Relaxed structures: amorphous SiO2/HfO2 with an oxide layer of 75% Nd and 25% Ga

Each slab has the added oxide between SiO2 below and HfO2 above. Learned potentials melted, quenched and relaxed it. DFT then relaxed only its middle, for up to 12 steps.

A slab (Ga2Hf24Nd6O108Si24), relaxed in r2SCAN:
164
Lattice="10.5 0 0 0 10.5 0 0 0 29" pbc="T T F"
O 0.461 9.756 5.04
O 0.655 1.933 5.145
O 9.621 7.134 5.235
O 3.019 0.403 5.472
O 9.746 4.379 5.539
Si 1.363 0.512 5.649
Si 9.87 8.713 5.733
O 8.379 9.39 5.723
Si 10.28 2.947 6.13
Si 9.252 5.818 6.183
O 5.738 10.232 6.152
Si 4.124 10.233 6.53
O 7.651 5.815 6.588
O 3.642 8.702 6.591
O 8.962 2.128 6.668
O 4.944 6.432 6.666
Si 7.14 9.61 6.78
O 2.16 6.698 7.129
O 0.056 8.493 7.186
O 1.25 0.537 7.265
Si 3.674 7.267 7.301
O 0.745 3.134 7.445
Si 6.43 6.566 7.381
O 6.796 8.162 7.444
O 10.139 5.967 7.539
Si 0.728 7.141 7.782
O 7.773 0.113 7.894
O 4.055 0.388 8.023
Si 8.644 1.46 8.12
Si 0.999 1.764 8.302
O 6.143 5.999 8.902
O 3.961 7.389 8.896
O 10.103 1.313 9.008
O 7.958 2.605 8.988
O 2.276 1.988 9.227
Si 3.68 1.191 9.379
O 0.848 7.24 9.381
O 4.9 2.187 9.747
O 0.245 4.674 10.368
Si 3.703 7.043 10.441
Si 6.375 5.666 10.459
Si 0.751 6.144 10.603
O 3.429 0.306 10.699
Nd 9.176 2.97 10.842
O 6.389 4.077 10.79
O 2.412 6.188 11.001
Si 5.171 3.01 11.107
O 7.772 6.146 11.116
O 4.979 6.241 11.098
O 8.169 0.912 11.181
O 3.73 8.383 11.278
O 5.788 10.115 11.558
O 10.291 6.856 11.746
Si 4.215 9.843 11.713
O 3.919 3.654 11.788
Si 6.915 0.679 12.058
Si 8.734 6.878 12.238
O 5.999 2.107 12.293
O 8.084 8.389 12.305
O 1.215 9.65 12.546
O 8.526 3.454 13.036
Nd 3.539 5.356 13.211
O 3.746 9.864 13.271
Ga 6.806 3.675 13.418
O 7.386 0.134 13.552
O 10.288 1.294 13.604
Si 2.349 9.079 13.612
O 5.802 5.156 13.68
Si 8.14 9.172 13.711
Si 0.339 10.343 13.742
O 8.708 6.395 13.776
O 2.301 7.496 13.792
O 1.309 4.555 14.01
O 9.697 9.235 14.176
O 3.5 3.374 14.885
O 1.585 9.976 14.873
O 7.31 8.61 14.994
O 6.779 2.978 15.139
Nd 0.305 6.498 15.094
Nd 9.268 2.62 15.18
Si 1.926 3.71 15.277
Nd 6.824 6.277 15.511
O 4.728 7.547 15.645
O 1.181 2.396 15.787
Ga 6.943 10.235 15.869
O 8.515 0.64 16.132
O 5.435 0.722 16.105
Hf 5.034 2.839 16.068
O 9.059 5.3 16.311
O 1.84 4.94 16.35
O 2.051 7.584 16.569
O 5.135 4.725 16.671
Si 3.634 7.965 16.704
Nd 1.628 0.452 17.234
O 3.72 9.472 17.449
O 3.925 1.973 17.754
O 6.962 9.623 17.759
O 10.368 9.697 17.843
O 10.184 1.849 17.894
O 6.976 6.867 17.954
O 10.463 6.992 17.991
O 6.946 1.663 18.149
Hf 1.832 5.932 18.108
O 3.849 7.034 18.099
Hf 5.317 0.371 18.238
Hf 8.746 0.387 18.218
O 7.153 4.431 18.217
Hf 8.941 5.515 18.392
Hf 5.358 5.467 18.556
O 0.41 4.574 18.658
O 3.261 4.65 18.821
Hf 7.031 8.194 19.497
Hf 0.035 8.398 19.457
O 1.857 9.482 19.498
Hf 3.651 2.887 19.622
Hf 10.463 2.865 19.59
Hf 7.131 2.999 19.638
Hf 3.479 8.376 19.683
O 5.255 9.382 19.664
O 8.704 9.388 19.691
O 1.826 1.98 19.917
O 5.38 4.024 19.95
O 8.848 4.085 19.909
O 5.191 1.501 20.031
O 8.8 1.553 20.046
O 1.841 6.939 19.983
O 8.755 6.877 19.995
O 5.377 6.861 20.11
O 0.053 2.779 21.712
O 3.55 2.78 21.709
O 7.052 2.781 21.71
O 0.056 8.032 21.706
O 3.554 8.03 21.707
O 7.056 8.032 21.707
O 0.053 0.252 21.906
O 3.553 0.253 21.902
O 7.055 0.255 21.904
O 0.05 5.503 21.906
O 3.554 5.504 21.905
O 7.051 5.503 21.904
Hf 1.802 1.367 22.194
Hf 5.304 1.368 22.192
Hf 8.805 1.369 22.195
Hf 1.802 6.617 22.19
Hf 5.303 6.619 22.191
Hf 8.8 6.617 22.192
Hf 0.052 4.031 23.296
Hf 3.552 4.031 23.294
Hf 7.05 4.031 23.294
Hf 0.053 9.279 23.293
Hf 3.553 9.281 23.292
Hf 7.054 9.282 23.292
O 1.803 2.735 23.667
O 5.302 2.735 23.664
O 8.804 2.736 23.667
O 1.802 5.177 23.717
O 5.302 5.177 23.719
O 8.799 5.177 23.72
O 1.802 7.986 23.661
O 5.305 7.987 23.662
O 8.803 7.986 23.663
O 1.803 10.427 23.72
O 5.302 10.427 23.716
O 8.802 10.428 23.721

A slab (Ga2Hf24Nd6O108Si24), relaxed in r2SCAN:
164
Lattice="10.5 0 0 0 10.5 0 0 0 30" pbc="T T F"
O 3.448 8.718 5.493
O 0.634 7.739 5.648
O 6.03 9.548 5.622
O 8.596 8.468 5.981
O 4.009 0.845 6.089
Si 2.166 7.961 6.219
Si 4.506 9.771 6.204
O 7.993 0.663 6.254
O 9.42 3.087 6.373
O 2.666 6.396 6.445
Si 7.485 9.611 6.395
O 9.349 5.873 6.464
Si 9.773 7.464 6.537
O 10.472 0.589 6.639
O 3.148 3.468 6.556
Si 9.185 1.55 6.932
Si 3.411 1.947 7.152
Si 9.834 4.478 7.178
Si 2.521 4.906 7.153
O 0.948 4.583 7.327
O 1.863 9.152 7.333
Si 1.078 0.036 7.694
O 2.069 1.305 7.81
O 4.611 9.432 7.802
O 7.209 9.273 7.958
O 10.144 7.732 8.114
O 4.399 2.02 8.449
O 8.902 1.745 8.533
O 3.348 5.159 8.51
O 9.188 4.302 8.666
Si 5.838 8.989 8.756
O 0.243 10.16 9.034
O 5.655 7.423 9.145
Si 0.007 8.599 9.413
Si 9.317 2.891 9.614
Si 3.97 2.117 10.031
O 1.359 7.912 10.012
Si 3.539 5.132 10.1
O 5.743 9.871 10.091
O 0.241 2.338 10.259
O 2.69 1.222 10.415
O 3.393 3.594 10.52
O 9.347 8.327 10.5
O 7.583 6.37 10.619
Si 6.018 6.781 10.597
O 4.992 5.533 10.687
O 8.263 3.071 10.799
O 5.262 1.903 10.944
O 2.463 5.873 11.123
Si 1.312 1.538 11.254
O 10.314 6.122 11.325
Si 1.235 6.956 11.309
Si 8.907 6.971 11.325
Si 6.041 9.475 11.63
O 1.023 0.026 11.82
O 5.66 7.881 11.751
O 7.621 9.633 11.876
Si 8.044 3.176 12.42
O 1.573 2.493 12.523
Si 5.429 1.592 12.553
O 1.295 7.92 12.631
O 5.243 10.44 12.654
O 6.986 1.967 12.868
O 7.658 4.638 12.882
O 8.547 7.404 12.86
Si 0.902 9.521 13.093
O 9.33 2.607 13.22
Nd 3.198 4.197 13.161
Si 8.35 9.009 13.197
O 9.811 9.635 13.386
O 4.426 2.374 13.463
Ga 0.46 2.981 13.985
O 1.138 4.647 14.181
O 3.674 5.903 14.43
O 7.484 9.461 14.429
O 1.683 9.706 14.465
Nd 8.149 5.503 14.972
Nd 8.424 1.186 15.093
O 0.245 1.74 15.276
Nd 1.642 6.865 15.329
O 6.292 6.572 15.398
O 9.781 7.064 15.727
O 7.767 3.396 15.852
Nd 5.692 9.314 15.882
Hf 4.651 5.916 16.183
O 3.784 7.809 16.245
Hf 1.178 0.239 16.332
O 6.453 1.014 16.298
O 4.772 3.88 16.409
O 9.686 10.138 16.364
O 2.66 1.562 16.574
O 2.522 5.368 16.934
O 7.406 8.413 17.104
O 1.429 8.72 17.113
Hf 9.425 8.375 17.223
Hf 6.586 2.774 17.339
Hf 3.075 3.29 17.411
O 0.734 3.634 17.963
O 4.896 9.431 18.077
Hf 3.158 8.194 18.186
O 6.691 4.556 18.347
O 0.716 0.704 18.354
O 5.256 6.768 18.398
O 8.411 2.255 18.456
O 10.21 6.849 18.486
O 4.661 2.437 18.551
Ga 10.251 2.295 18.668
Hf 1.192 5.415 18.988
Hf 6.662 8.588 19.026
O 6.689 0.161 19.179
O 2.809 4.137 19.311
Si 6.167 5.706 19.323
O 2.454 6.844 19.33
O 8.696 8.887 19.262
O 2.881 9.697 19.485
Hf 4.702 0.214 19.829
O 7.426 6.697 19.782
Hf 1.366 0.184 20.275
Hf 9.487 7.302 20.317
Hf 4.115 3.254 20.435
O 3.034 1.505 20.489
Nd 8.015 1.238 20.557
O 10.441 1.728 20.578
O 5.348 5.05 20.582
O 0.078 5.548 20.668
O 5.433 9.018 20.695
O 5.649 1.871 20.829
O 0.269 8.918 20.768
O 1.713 0.118 22.408
O 6.963 0.113 22.409
O 1.711 3.627 22.409
O 6.961 3.617 22.41
O 1.713 7.115 22.404
O 6.962 7.119 22.407
O 4.437 0.115 22.6
O 9.689 0.121 22.602
O 4.436 3.616 22.602
O 9.684 3.621 22.6
O 4.437 7.116 22.6
O 9.687 7.119 22.596
Hf 0.301 1.872 22.892
Hf 5.552 1.866 22.893
Hf 0.304 5.37 22.89
Hf 5.552 5.367 22.892
Hf 0.304 8.867 22.887
Hf 5.555 8.866 22.893
Hf 2.968 0.115 23.99
Hf 8.219 0.116 23.991
Hf 2.967 3.618 23.991
Hf 8.217 3.618 23.993
Hf 2.968 7.115 23.988
Hf 8.22 7.117 23.99
O 1.675 1.873 24.362
O 4.115 1.864 24.415
O 6.924 1.867 24.363
O 9.365 1.869 24.418
O 1.676 5.373 24.365
O 4.117 5.366 24.416
O 6.927 5.37 24.363
O 9.368 5.368 24.416
O 1.677 8.867 24.359
O 4.117 8.865 24.416
O 6.927 8.868 24.366
O 9.369 8.866 24.412

A slab (Ga2Hf24Nd6O108Si24), relaxed in r2SCAN:
164
Lattice="10.5 0 0 0 10.5 0 0 0 29" pbc="T T F"
O 0.962 0.732 5.323
O 6.463 9.793 5.269
O 8.982 10.395 5.33
O 8.366 7.775 5.507
O 3.79 0.089 5.551
O 9.45 2.54 5.571
O 7.145 3.904 5.65
Si 7.912 9.303 5.848
Si 9.97 1.032 5.93
O 9.337 5.275 5.88
O 4.889 5.607 5.953
O 4.597 8.189 5.997
Si 5.062 9.721 6.107
Si 2.286 0.317 6.187
O 4.737 3.018 6.193
Si 8.681 3.822 6.218
Si 5.747 4.28 6.385
Si 9.066 6.73 6.562
Si 4.341 6.861 6.858
O 0.046 7.358 6.892
O 1.889 9.407 6.898
O 2.49 1.681 7.06
O 2.732 6.909 7.204
Si 3.699 2.698 7.383
O 9.979 0.842 7.546
Si 1.471 7.931 7.456
O 7.829 9.237 7.482
O 5.452 10.163 7.646
O 8.748 3.639 7.838
O 8.011 6.479 7.822
O 3.157 4.156 7.923
O 6.177 4.528 7.936
O 5.326 6.929 8.168
Si 6.609 5.971 8.542
Si 6.807 9.943 8.536
O 4.516 2.015 8.602
O 0.675 4.201 8.562
O 7.714 0.72 9.041
Si 9.356 0.784 9.03
Si 9.73 3.684 9.117
O 1.255 8.121 9.061
Si 2.144 4.098 9.222
O 9.731 2.187 9.767
O 6.406 9.117 9.848
O 9.998 9.996 9.77
O 2.346 2.631 9.894
Si 3.826 1.981 10.069
O 7.06 6.074 10.07
O 9.442 7.383 10.077
Si 0.088 8.526 10.098
O 9.252 4.709 10.266
O 2.394 5.117 10.459
O 3.61 0.535 10.705
Si 8.584 6.129 10.654
O 4.762 2.937 10.976
Si 6.531 9.147 11.479
O 0.671 8.527 11.634
O 8.051 9.503 11.898
Si 2.189 5.051 12.097
O 5.926 7.846 12.14
O 5.626 10.382 12.107
O 5.886 5.022 12.18
O 3.286 8.952 12.197
Si 3.967 10.439 12.187
Si 4.921 3.793 12.322
O 8.457 6.351 12.258
O 0.878 4.296 12.581
O 2.206 6.593 12.554
Si 1.963 8.178 12.655
Nd 8.018 1.099 12.936
O 3.447 4.267 12.872
Ga 6.65 6.437 12.934
O 10.102 1.516 13.001
O 3.452 0.764 13.428
O 5.688 2.79 13.359
Nd 9.431 8.236 13.514
Ga 0.41 2.933 13.729
O 1.332 8.555 14.099
O 8.357 9.911 14.554
O 7.079 6.657 14.69
O 9.542 3.627 14.847
O 1.754 2.689 15.025
Si 5.987 2.862 14.957
O 9.841 6.563 15.002
O 7.084 1.693 15.054
O 3.34 6.069 15.329
Hf 8.5 5.171 15.398
O 6.549 4.252 15.545
Nd 2.911 0.386 15.578
Hf 3.029 4.185 15.67
O 4.568 2.659 15.75
O 5.17 10.155 15.9
Hf 7.248 10.409 16.08
Nd 1.212 6.975 16.223
Nd 5.437 6.705 16.581
O 1.56 4.656 16.897
O 1.698 8.977 17.132
Nd 10.443 2.966 17.242
O 6.82 8.706 17.191
O 8.865 0.719 17.313
O 8.869 4.779 17.273
O 1.155 1.034 17.385
O 4.074 4.543 17.499
O 9.47 8.262 17.571
O 3.774 1.098 17.722
O 6.356 1.163 17.67
O 4.124 8.185 17.692
Hf 5.031 2.779 17.985
Hf 0.011 9.912 17.972
Hf 5.155 9.893 18.07
O 6.8 6.348 18.436
O 1.497 6.582 18.611
Hf 7.975 8.125 18.937
O 6.631 3.265 18.999
Hf 2.557 4.894 19.022
Hf 7.842 1.179 19.126
O 1.46 3.096 19.061
Hf 7.974 4.835 19.107
Hf 2.625 8.198 19.101
Hf 2.341 1.249 19.18
O 9.122 2.87 19.406
O 6.683 9.857 19.404
O 1.33 9.927 19.497
O 3.91 2.877 19.599
O 9.061 6.467 19.65
O 3.854 9.959 19.625
O 9.174 10.032 19.576
O 3.777 6.424 19.655
O 2.698 1.206 21.238
O 7.951 1.212 21.224
O 2.699 4.695 21.245
O 7.951 4.707 21.224
O 2.701 8.193 21.238
O 7.953 8.205 21.222
O 5.222 1.207 21.422
O 10.476 1.208 21.434
O 5.224 4.705 21.427
O 10.477 4.706 21.437
O 5.225 8.204 21.418
O 10.479 8.208 21.429
Hf 4.104 2.955 21.724
Hf 9.361 2.958 21.716
Hf 4.106 6.454 21.723
Hf 9.362 6.458 21.712
Hf 4.108 9.954 21.715
Hf 9.363 9.957 21.713
Hf 1.444 1.203 22.825
Hf 6.692 1.208 22.807
Hf 1.442 4.702 22.829
Hf 6.696 4.708 22.809
Hf 1.444 8.203 22.823
Hf 6.695 8.207 22.804
O 2.735 2.948 23.202
O 5.543 2.957 23.243
O 7.982 2.961 23.181
O 0.291 6.458 23.249
O 2.734 6.452 23.197
O 5.544 6.461 23.243
O 7.983 6.461 23.176
O 2.735 9.949 23.186
O 5.544 9.957 23.237
O 7.983 9.958 23.174
O 0.292 2.955 23.253
O 0.293 9.955 23.25

A slab (Ga2Hf24Nd6O108Si24), relaxed in r2SCAN:
164
Lattice="10.5 0 0 0 10.5 0 0 0 29" pbc="T T F"
O 3.967 4.629 5.029
O 3.258 1.998 5.264
O 1.226 3.705 5.32
O 4.621 7.228 5.362
Si 2.859 3.557 5.623
O 6.643 5.344 5.691
Si 5.016 5.669 5.776
O 6.356 9.007 6.026
O 9.648 1.973 6.092
O 9.304 4.615 6.072
O 8.404 7.239 6.13
O 3.869 9.921 6.08
Si 10.417 3.417 6.302
Si 4.815 8.59 6.295
O 8.76 9.915 6.253
Si 3.644 0.997 6.511
Si 8.084 5.656 6.456
Si 7.81 8.662 6.658
Si 8.967 0.831 7.041
O 5.014 1.647 7.099
O 2.965 3.715 7.235
O 4.716 5.544 7.353
O 7.546 1.38 7.599
O 2.458 1.23 7.653
O 0.539 3.223 7.821
O 4.599 8.04 7.825
O 2.336 6.853 8.009
O 8.011 5.58 8.085
Si 6.07 1.26 8.246
Si 2.073 2.758 8.187
O 9.85 0.458 8.335
Si 3.93 6.607 8.251
O 7.625 8.585 8.291
O 5.637 10.237 8.615
O 10.43 6.488 8.809
O 0.984 8.976 8.9
Si 1.261 7.385 9.128
Si 8.956 6.109 9.351
Si 6.609 9.178 9.373
Si 0.151 10.159 9.536
O 5.734 2.108 9.633
O 2.229 2.984 9.779
O 4.196 6.137 9.767
O 1.242 0.645 10.195
O 8.294 7.354 10.154
O 5.782 8.113 10.211
O 7.627 9.784 10.457
O 9.229 5.096 10.614
O 1.814 7.257 10.607
Si 2.048 1.815 10.902
Si 4.999 6.94 10.904
O 9.969 9.43 10.851
Si 5.185 1.909 11.166
Si 8.613 8.586 11.201
O 3.594 1.513 11.33
O 5.902 5.814 11.688
O 6.077 0.762 11.871
O 5.422 3.248 12.087
Si 9.663 5.649 12.099
O 4.177 7.552 12.112
O 1.03 2.189 12.177
Ga 2.471 6.727 12.21
O 8.791 1.246 12.313
O 9.184 7.27 12.34
O 0.772 5.699 12.412
Si 7.428 0.345 12.702
Si 5.062 4.736 12.668
O 7.818 9.206 12.724
O 3.448 4.996 12.794
Si 10.294 1.325 13.001
O 8.983 4.72 13.222
O 0.368 10.423 13.514
O 2.253 7.933 13.668
O 5.932 4.978 14.026
Nd 6.566 7.266 13.956
Nd 1.286 4.08 14.119
O 7.033 0.83 14.213
Nd 10.43 8.099 14.243
O 10.143 2.27 14.332
Nd 7.624 3.236 14.43
O 3.19 10.439 14.683
Si 3.15 8.79 14.75
O 4.743 8.4 14.998
O 0.491 5.881 15.13
O 8.379 7.089 15.282
Nd 5.207 0.538 15.712
Nd 0.995 0.596 15.716
O 9.522 9.57 15.805
O 1.949 2.795 15.947
O 5.781 2.77 15.889
O 2.03 8.652 15.99
Ga 9.477 5.8 16.106
O 8.558 4.204 16.355
O 6.807 10 17.383
O 10.091 6.937 17.529
Hf 8.962 8.731 17.455
O 0.214 1.743 17.735
O 3.917 1.803 17.653
O 3.77 4.389 17.674
O 3.926 9.766 17.678
Hf 5.439 3.172 17.8
O 0.367 4.378 17.792
O 7.245 7.429 17.819
O 7.376 2.229 17.906
Hf 2.086 3.259 17.921
O 3.897 7.229 17.873
O 0.44 9.512 17.892
Hf 2.25 8.579 18.046
Hf 9.198 3.17 18.059
Hf 5.542 8.544 18.21
O 5.851 4.836 18.96
O 8.879 10.006 19.106
Hf 7.25 0.701 19.244
Hf 3.871 5.762 19.216
Hf 0.281 0.477 19.328
Hf 3.837 0.644 19.324
O 8.872 4.724 19.288
Hf 0.254 5.895 19.252
Hf 7.399 6.128 19.369
O 2.094 4.794 19.474
O 2.079 2.005 19.645
O 1.86 7.278 19.588
O 2.172 9.985 19.552
O 5.498 2.05 19.697
O 5.582 9.961 19.653
O 9.116 1.944 19.787
O 5.572 7.239 19.817
O 9.101 7.239 19.841
O 0.301 0.849 21.408
O 3.805 0.849 21.413
O 7.302 0.851 21.411
O 0.303 6.098 21.409
O 3.805 6.099 21.411
O 7.298 6.1 21.413
O 0.305 3.374 21.604
O 3.806 3.376 21.604
O 7.3 3.377 21.605
O 0.303 8.626 21.604
O 3.806 8.626 21.605
O 7.301 8.627 21.603
Hf 2.055 2.26 21.891
Hf 5.553 2.259 21.895
Hf 9.052 2.26 21.893
Hf 2.053 7.511 21.89
Hf 5.553 7.509 21.894
Hf 9.052 7.511 21.893
Hf 0.305 4.846 22.992
Hf 3.805 4.846 22.995
Hf 7.302 4.845 22.997
Hf 0.304 10.098 22.993
Hf 3.806 10.095 22.995
Hf 7.304 10.096 22.995
O 2.05 0.891 23.365
O 5.557 0.89 23.371
O 9.055 0.89 23.368
O 2.056 3.698 23.419
O 5.551 3.695 23.426
O 9.053 3.696 23.419
O 2.05 6.14 23.362
O 5.553 6.139 23.369
O 9.055 6.137 23.363
O 5.554 8.947 23.422
O 9.052 8.948 23.419
O 2.056 8.95 23.417

A slab (Ga2Hf24Nd6O108Si24), relaxed in r2SCAN:
164
Lattice="10.5 0 0 0 10.5 0 0 0 30" pbc="T T F"
O 2.502 4.258 5.45
O 5.231 5.897 5.672
O 10.445 3.09 5.869
Si 3.899 4.96 6.1
O 7.493 2.953 6.294
O 7.966 6.501 6.329
O 4.702 3.563 6.427
Si 1.437 3.488 6.463
Si 9.06 3.06 6.809
Si 6.396 6.218 6.816
O 0.376 6.528 6.842
O 2.119 2.193 7.127
O 3.147 6.063 7.072
Si 6.14 3.351 7.176
Si 9.309 6.097 7.212
O 9.16 4.525 7.453
O 5.918 7.503 7.672
O 9.197 1.808 7.842
O 1.319 4.409 7.823
O 6.425 4.864 7.754
Si 1.668 5.991 7.763
O 5.834 2.175 8.246
O 5.696 10.062 8.411
O 3.481 0.656 8.492
Si 2.323 1.757 8.68
O 9.209 6.753 8.66
Si 6.169 8.598 8.832
Si 5.029 0.92 8.911
O 7.749 8.847 9.023
O 0.892 1.212 9.201
O 1.892 6.64 9.242
Si 9.854 1.72 9.325
O 3.037 2.835 9.744
Si 8.797 7.834 9.73
O 9.958 3.232 9.849
O 10.295 8.193 10.279
O 5.384 8.455 10.304
O 9.178 0.814 10.509
O 5.014 1.222 10.484
Si 0.842 6.921 10.511
O 10.408 5.622 10.762
O 7.836 7.14 10.808
Si 4.139 2.548 10.93
Si 9.701 4.217 11.083
O 5.388 3.597 11.168
O 8.072 4.284 11.183
O 7.044 10.152 11.282
Si 5.731 9.293 11.696
O 1.671 7.213 11.847
Si 8.446 0.219 11.867
Si 6.655 4.266 11.95
O 3.495 2.147 12.317
O 6.205 5.776 12.274
Si 7.239 6.995 12.278
O 10.402 3.629 12.399
O 9.33 9.485 12.553
O 4.761 10.086 12.702
O 6.28 8.186 12.776
O 8.036 1.198 13.057
O 8.532 6.942 13.224
O 6.84 3.668 13.43
Si 1.754 7.694 13.409
O 2.395 9.166 13.447
Nd 5.72 1.612 13.49
Nd 2.119 0.849 13.582
Si 9.238 8.325 13.743
Si 0.338 3.355 13.926
O 1.942 3.516 14.108
O 0.248 7.835 14.111
O 0.087 1.771 14.204
O 2.59 6.741 14.376
O 4.491 3.562 14.666
O 10.147 4.402 14.91
Nd 4.476 8.353 14.91
O 8.386 8.897 14.966
Hf 6.132 4.744 15.136
O 5.768 6.604 15.304
Si 3.028 3.31 15.355
Nd 8.849 0.737 15.464
O 6.401 1.105 15.482
O 2.97 1.647 15.581
O 8.007 5.543 15.685
O 8.236 2.943 16.047
Si 9.034 4.347 16.113
O 2.771 8.547 16.339
O 2.654 4.328 16.559
Nd 1.217 6.867 16.565
Hf 7.617 7.44 16.696
O 6.133 8.828 16.717
O 5.893 4.048 16.919
O 0.066 0.09 16.954
O 9.608 7.771 17.018
Hf 6.365 2.035 17.224
O 9.823 4.803 17.404
Nd 2.624 10.314 17.627
O 7.745 0.634 17.924
O 4.907 0.805 17.994
O 7.179 6.187 18.265
Hf 9.742 9.535 18.409
Ga 2.762 4.327 18.481
O 1.037 8.628 18.624
O 7.884 8.591 18.607
O 7.465 3.115 18.686
O 1.163 3.175 18.664
O 4.319 3.187 18.671
Hf 6.084 9.674 18.663
O 4.303 8.784 18.784
O 4.112 5.695 18.939
O 1.426 5.765 18.852
Ga 10.3 4.485 19.127
Hf 5.934 4.609 19.052
O 2.614 0.728 19.792
O 9.809 0.693 19.752
Hf 8.005 1.781 20.04
O 9.595 5.952 20.046
Hf 4.4 1.838 20.134
Hf 7.862 7.077 20.089
Hf 0.817 7.284 20.134
Hf 4.459 7.303 20.122
O 6.257 0.705 20.168
Hf 1.031 1.898 20.189
O 9.691 3.193 20.509
O 6.188 5.957 20.533
O 9.64 8.448 20.531
O 6.194 8.482 20.521
O 2.694 3.143 20.701
O 5.995 3.235 20.655
O 2.638 7.971 20.691
O 0.901 1.992 22.249
O 4.398 1.992 22.25
O 7.9 1.994 22.248
O 0.902 7.242 22.251
O 4.399 7.242 22.252
O 7.903 7.243 22.251
O 0.906 4.519 22.446
O 4.405 4.519 22.445
O 7.906 4.521 22.443
O 0.905 9.768 22.445
O 4.404 9.768 22.446
O 7.905 9.769 22.443
Hf 2.655 3.404 22.735
Hf 6.155 3.405 22.733
Hf 9.655 3.406 22.733
Hf 2.654 8.654 22.737
Hf 6.154 8.656 22.735
Hf 9.654 8.655 22.736
Hf 0.905 0.741 23.833
Hf 4.405 0.741 23.834
Hf 7.905 0.742 23.832
Hf 0.907 5.99 23.836
Hf 4.407 5.989 23.836
Hf 7.906 5.99 23.835
O 2.651 2.034 24.208
O 6.152 2.035 24.204
O 9.652 2.035 24.205
O 2.652 7.284 24.211
O 6.152 7.285 24.207
O 9.655 7.285 24.209
O 2.658 4.842 24.261
O 6.157 4.843 24.259
O 9.656 4.844 24.259
O 2.655 10.093 24.26
O 6.156 10.094 24.258
O 9.655 10.093 24.259

A slab (Ga2Hf24Nd6O108Si24), relaxed in r2SCAN:
164
Lattice="10.5 0 0 0 10.5 0 0 0 29" pbc="T T F"
O 4.016 4.548 5.169
O 9.2 5.596 5.241
O 5.059 8.904 5.25
O 1.372 5.433 5.288
O 3.246 7.139 5.348
O 6.581 5.103 5.375
O 7.426 7.683 5.414
O 5.934 2.507 5.533
O 7.062 10.428 5.487
O 8.515 2.015 5.636
O 2.529 9.743 5.627
O 0.161 3.307 5.809
Si 5.436 4.038 5.84
Si 2.9 5.617 5.756
Si 7.759 6.128 5.823
O 0.315 0.647 5.939
Si 3.629 8.592 5.92
Si 6.535 8.962 5.916
Si 0.003 4.905 5.962
Si 7.073 1.446 6.066
Si 9.963 1.967 6.339
Si 1.467 10.311 6.712
O 2.956 5.472 7.381
O 7.894 6.068 7.434
O 0.84 8.974 7.43
O 5.168 4.098 7.455
O 10.377 5.223 7.561
O 3.792 8.636 7.556
O 6.391 8.9 7.555
O 7.075 1.338 7.685
O 2.117 0.875 7.785
O 5.305 6.587 7.915
O 9.82 1.981 7.959
Si 4.356 5.309 8.18
O 4.625 1.343 8.264
Si 5.158 8.145 8.297
Si 9.157 5.873 8.414
Si 10.448 8.699 8.761
O 9.401 9.941 8.761
Si 6.096 1.679 8.907
O 9.659 7.318 8.916
Si 3.174 1.204 8.96
Si 9.732 0.96 9.229
O 6.516 3.101 9.605
O 8.668 4.832 9.565
O 4 5.312 9.732
O 2.958 2.544 9.896
O 5.311 8.298 9.878
O 0.941 8.791 10.042
O 3.032 10.471 10.03
O 6.059 0.551 10.067
O 0.601 0.897 10.12
O 8.592 1.339 10.29
Si 7.485 4.134 10.455
Si 1.546 10.17 10.649
O 6.629 5.262 11.183
Si 3.524 5.672 11.242
Si 3.238 2.722 11.497
O 2.045 6.15 11.507
Si 5.474 8.103 11.473
Si 5.562 0.593 11.586
O 8.155 3.322 11.729
Si 8.332 1.729 11.845
O 4.476 1.722 11.926
O 4.423 6.927 11.89
O 3.826 4.197 11.952
O 5.177 9.609 12.072
O 6.896 7.757 12.181
O 1.589 9.979 12.228
O 6.926 1.012 12.4
O 2.072 2.461 12.548
Ga 7.157 5.967 12.774
O 9.328 1.103 12.907
Nd 1.802 7.752 13.13
O 9.684 8.088 13.47
O 8.731 5.602 13.699
Nd 7.888 9.556 13.729
Nd 0.919 0.959 13.872
O 6.06 5.612 14.21
O 3.782 8.582 14.172
Si 9.579 6.795 14.439
Nd 3.562 3.425 14.519
O 3.307 5.786 14.598
O 0.639 6.437 14.768
O 3.004 1.136 14.973
O 1.288 9.491 14.997
Hf 4.963 7.105 15.098
O 6.46 8.472 15.127
Hf 3.053 9.772 15.613
O 8.758 6.98 15.847
O 8.517 9.989 15.785
O 1.695 3.854 15.96
O 5.1 3.225 16.105
Nd 7.396 4.959 16.108
Hf 2.045 5.913 16.194
O 3.38 7.644 16.499
O 5.784 6.611 16.907
Hf 7.87 8.549 16.891
O 9.3 3.853 17.169
O 0.634 5.736 17.61
O 3.276 4.907 17.669
O 3.286 10.007 17.66
Hf 0.899 3.626 17.918
O 6.217 9.293 17.929
Hf 4.581 3.264 18.006
O 6.564 4.055 18.091
O 9.627 9.023 18.11
Hf 4.357 8.218 18.255
O 2.595 2.333 18.358
O 7.944 6.796 18.546
Ga 8.492 3.09 18.623
O 7.894 1.377 18.809
O 10.339 2.08 18.757
O 4.96 1.54 19.01
O 2.476 7.486 18.994
Nd 10.124 6.92 19.233
Hf 9.791 0.171 19.296
Hf 2.996 0.58 19.322
Hf 6.414 0.165 19.42
Hf 6.569 5.623 19.388
Hf 3.049 5.714 19.515
O 4.925 6.845 19.555
O 1.319 4.561 19.803
O 1.206 10.134 19.827
O 4.687 4.35 19.871
O 4.551 9.654 19.911
O 8.23 4.382 19.954
O 8.141 9.676 20.034
O 2.958 5.686 21.547
O 6.46 5.687 21.547
O 9.958 5.686 21.546
O 2.957 0.438 21.559
O 6.46 0.437 21.557
O 9.956 0.438 21.562
O 2.958 3.157 21.746
O 6.455 3.158 21.747
O 9.956 3.159 21.748
O 2.958 8.412 21.751
O 6.456 8.411 21.75
O 9.958 8.411 21.752
Hf 1.208 4.272 22.028
Hf 4.707 4.271 22.031
Hf 8.206 4.273 22.029
Hf 1.208 9.525 22.044
Hf 4.708 9.524 22.041
Hf 8.207 9.525 22.042
Hf 2.957 1.688 23.141
Hf 6.457 1.686 23.14
Hf 9.956 1.69 23.142
Hf 2.957 6.933 23.133
Hf 6.456 6.934 23.133
Hf 9.957 6.932 23.134
O 1.208 0.392 23.518
O 4.711 0.39 23.515
O 8.205 0.391 23.518
O 1.207 5.638 23.503
O 4.708 5.637 23.504
O 8.21 5.639 23.503
O 1.207 2.834 23.558
O 4.705 2.832 23.561
O 8.205 2.834 23.559
O 1.207 8.078 23.562
O 4.706 8.078 23.563
O 8.205 8.079 23.562
